Relaxed structures: Pnma ZrPtGe(100) on P4/mmm CoPt(001)

1 cell of ZrPtGe(100) on 4 of CoPt(001), with [010] along [110]; the film is strained by −1.7% and −5.0% in the plane and +3.8% along its normal. The learned potential PET-MAD placed the film on the substrate, for up to three pairs of terminations. DFT then relaxed up to 6 Å on each side of the interface, with the rest of the substrate held and the rest of the film rigid, and the same atoms of each slab alone.

The interface (16 Co, 8 Ge, 24 Pt and 8 Zr atoms), relaxed in r2SCAN+rVV10:
56
Lattice="2.6719 2.6719 0 -5.3438 5.3438 0 0 0 40.32" pbc="T T F"
Pt -1.336 1.336 6.569
Pt 1.336 1.336 6.569
Pt -4.008 4.008 6.569
Pt -1.336 4.008 6.569
Co 0 0 8.425
Co -2.672 2.672 8.425
Co 0 2.672 8.425
Co -2.672 5.344 8.425
Pt -1.336 1.336 10.28
Pt 1.336 1.336 10.28
Pt -4.008 4.008 10.28
Pt -1.336 4.008 10.28
Co 0 0 12.136
Co -2.672 2.672 12.136
Co 0 2.672 12.136
Co -2.672 5.344 12.136
Pt -1.336 1.336 13.992
Pt 1.336 1.336 13.992
Pt -4.008 4.008 13.992
Pt -1.336 4.008 13.992
Co -0.02 2.691 15.848
Co 2.664 2.679 15.818
Co -2.65 5.321 15.81
Co 0.013 5.331 15.843
Pt 1.331 1.34 17.596
Pt -1.336 6.679 17.629
Pt -1.335 4.006 17.737
Pt 1.344 3.998 17.72
Co -2.716 5.387 19.405
Co 0.061 2.609 19.485
Co -0.049 5.391 19.563
Co -2.564 7.906 19.569
Zr 1.386 3.956 21.324
Zr -1.776 4.446 21.568
Pt -3.804 6.473 21.565
Ge -1.674 7.016 22.914
Ge -0.165 2.835 23.218
Pt 0.03 5.312 23.823
Zr 2.118 3.223 24.633
Zr -2.615 5.286 24.936
Pt -0.589 3.26 25.839
Ge 1.112 1.556 26.54
Ge -0.255 5.598 26.502
Pt -1.914 7.253 27.276
Zr 1.393 3.948 28.044
Zr -1.876 4.548 28.466
Pt -3.921 6.594 29.219
Ge -0.238 2.909 29.983
Ge -1.601 6.944 29.961
Pt -2.595 2.599 30.693
Zr 2.115 3.227 31.581
Zr -2.58 5.25 31.954
Pt -0.578 3.251 32.526
Ge -0.128 5.47 33.554
Pt -1.915 7.258 33.74
Ge 0.957 1.718 33.807

The strained slab of Pnma ZrPtGe(100) alone (8 Ge, 8 Pt and 8 Zr atoms), relaxed in r2SCAN+rVV10:
24
Lattice="2.6719 2.6719 0 -5.3438 5.3438 0 0 0 25.6" pbc="T T F"
Zr -1.131 1.137 6.523
Zr -1.884 4.561 6.819
Pt -3.932 6.61 7.505
Ge -4.249 4.255 8.158
Ge -0.272 2.95 8.335
Pt -2.594 2.6 9.07
Zr -0.529 0.535 9.832
Zr -2.623 5.301 10.214
Pt -0.57 3.249 10.995
Ge -2.902 2.909 11.739
Ge 1.105 1.571 11.778
Pt -4.576 4.579 12.498
Zr -1.268 1.274 13.265
Zr -1.865 4.546 13.687
Pt -3.911 6.591 14.44
Ge -0.227 2.906 15.205
Ge -4.263 4.269 15.182
Pt -2.585 2.596 15.915
Zr -0.546 0.552 16.803
Zr -2.569 5.247 17.176
Pt -0.568 3.248 17.747
Ge -2.789 2.796 18.775
Ge 0.968 1.716 19.028
Pt -4.577 4.583 18.962

The interface (16 Co, 8 Ge, 24 Pt and 8 Zr atoms), relaxed in r2SCAN+rVV10:
56
Lattice="2.6719 2.6719 0 -5.3438 5.3438 0 0 0 40.96" pbc="T T F"
Co 0 0 6.745
Co -2.672 2.672 6.745
Co 0 2.672 6.745
Co -2.672 5.344 6.745
Pt -1.336 1.336 8.6
Pt 1.336 1.336 8.6
Pt -4.008 4.008 8.6
Pt -1.336 4.008 8.6
Co 0 0 10.456
Co -2.672 2.672 10.456
Co 0 2.672 10.456
Co -2.672 5.344 10.456
Pt -1.336 1.336 12.312
Pt 1.336 1.336 12.312
Pt -4.008 4.008 12.312
Pt -1.336 4.008 12.312
Co 0 0 14.167
Co -2.672 2.672 14.167
Co 0 2.672 14.167
Co -2.672 5.344 14.167
Pt -1.337 1.337 15.995
Pt 1.326 1.345 15.999
Pt -4.01 4.01 16.006
Pt -1.337 4.009 16.012
Co -2.712 5.384 17.808
Co -0.05 0.05 17.853
Co -2.584 2.584 17.864
Co -0.021 2.692 17.897
Pt -3.998 3.998 19.497
Pt 1.325 1.347 19.653
Pt -1.372 4.044 19.654
Pt -1.355 1.355 19.939
Zr -2.375 7.718 21.628
Zr -0.36 3.031 21.895
Pt -2.385 5.057 22.852
Ge -2.714 2.714 23.447
Ge 1.258 1.413 23.541
Pt 1.613 3.729 24.271
Zr -1.673 7.016 25.034
Zr -1.077 3.748 25.443
Pt 0.963 1.709 26.225
Ge -1.372 1.373 26.957
Ge -2.706 5.376 26.983
Pt -0.376 5.716 27.717
Zr -2.413 7.755 28.484
Zr -0.338 3.011 28.906
Pt -2.383 5.057 29.659
Ge 1.3 1.372 30.424
Ge -2.735 2.735 30.401
Pt -1.057 1.062 31.134
Zr -1.691 7.034 32.022
Zr -1.042 3.713 32.395
Pt 0.96 1.714 32.967
Ge -1.261 1.262 33.994
Pt -3.049 3.049 34.181
Ge -2.849 5.525 34.247

The interface (16 Co, 8 Ge, 24 Pt and 8 Zr atoms), relaxed in r2SCAN+rVV10:
56
Lattice="2.6719 2.6719 0 -5.3438 5.3438 0 0 0 40.32" pbc="T T F"
Pt -1.336 1.336 6.554
Pt 1.336 1.336 6.554
Pt -4.008 4.008 6.554
Pt -1.336 4.008 6.554
Co 0 0 8.409
Co -2.672 2.672 8.409
Co 0 2.672 8.409
Co -2.672 5.344 8.409
Pt -1.336 1.336 10.265
Pt 1.336 1.336 10.265
Pt -4.008 4.008 10.265
Pt -1.336 4.008 10.265
Co 0 0 12.121
Co -2.672 2.672 12.121
Co 0 2.672 12.121
Co -2.672 5.344 12.121
Pt -1.336 1.336 13.976
Pt 1.336 1.336 13.976
Pt -4.008 4.008 13.976
Pt -1.336 4.008 13.976
Co 0.037 2.634 15.838
Co 0.017 5.325 15.808
Co -2.69 5.361 15.801
Co -2.669 8.012 15.828
Pt -1.321 3.992 17.598
Pt -1.335 6.677 17.635
Pt 1.357 3.985 17.713
Pt -4 6.67 17.743
Co -2.647 5.317 19.372
Co -0.026 5.367 19.418
Co 0.014 2.655 19.529
Co -2.61 7.952 19.685
Pt -1.408 4.076 21.29
Ge 1.148 4.192 21.29
Ge -3.222 5.889 21.524
Pt 2.655 2.684 22.584
Zr -0.695 6.034 23.157
Zr -0.079 2.746 23.57
Pt -3.382 6.049 24.505
Ge -1.704 4.37 25.131
Ge 2.277 3.062 25.156
Pt 0.608 4.731 25.868
Zr -1.424 6.76 26.674
Zr 0.651 2.017 27.096
Pt -1.389 4.06 27.861
Ge -1.73 1.729 28.613
Ge -3.067 5.737 28.624
Pt -0.059 0.061 29.318
Zr -0.668 6.007 30.191
Zr -0.108 2.778 30.556
Pt -3.352 6.02 31.259
Ge 2.322 3.017 31.937
Ge -1.709 4.375 32.298
Pt 0.678 4.661 32.831
Zr -1.459 6.798 33.516
Zr 0.618 2.048 33.807

The strained slab of Pnma ZrPtGe(100) alone (8 Ge, 8 Pt and 8 Zr atoms), relaxed in r2SCAN+rVV10:
24
Lattice="2.6719 2.6719 0 -5.3438 5.3438 0 0 0 25.6" pbc="T T F"
Pt -1.422 4.094 6.533
Ge -1.632 1.632 6.658
Ge -3.179 5.852 6.912
Pt -0.06 0.061 7.784
Zr -3.348 3.349 8.418
Zr -0.096 2.769 8.822
Pt -3.373 6.045 9.663
Ge -0.373 0.374 10.387
Ge -1.702 4.374 10.386
Pt -2.043 2.044 11.142
Zr -1.415 6.756 11.908
Zr 0.66 2.013 12.33
Pt -1.38 4.056 13.095
Ge -1.72 1.726 13.847
Ge -3.057 5.733 13.858
Pt -0.049 0.057 14.552
Zr -3.331 3.332 15.425
Zr -0.099 2.774 15.791
Pt -3.343 6.016 16.493
Ge -0.341 0.342 17.171
Ge -1.699 4.371 17.532
Pt -1.984 1.985 18.065
Zr -4.122 4.122 18.75
Zr 0.628 2.044 19.041
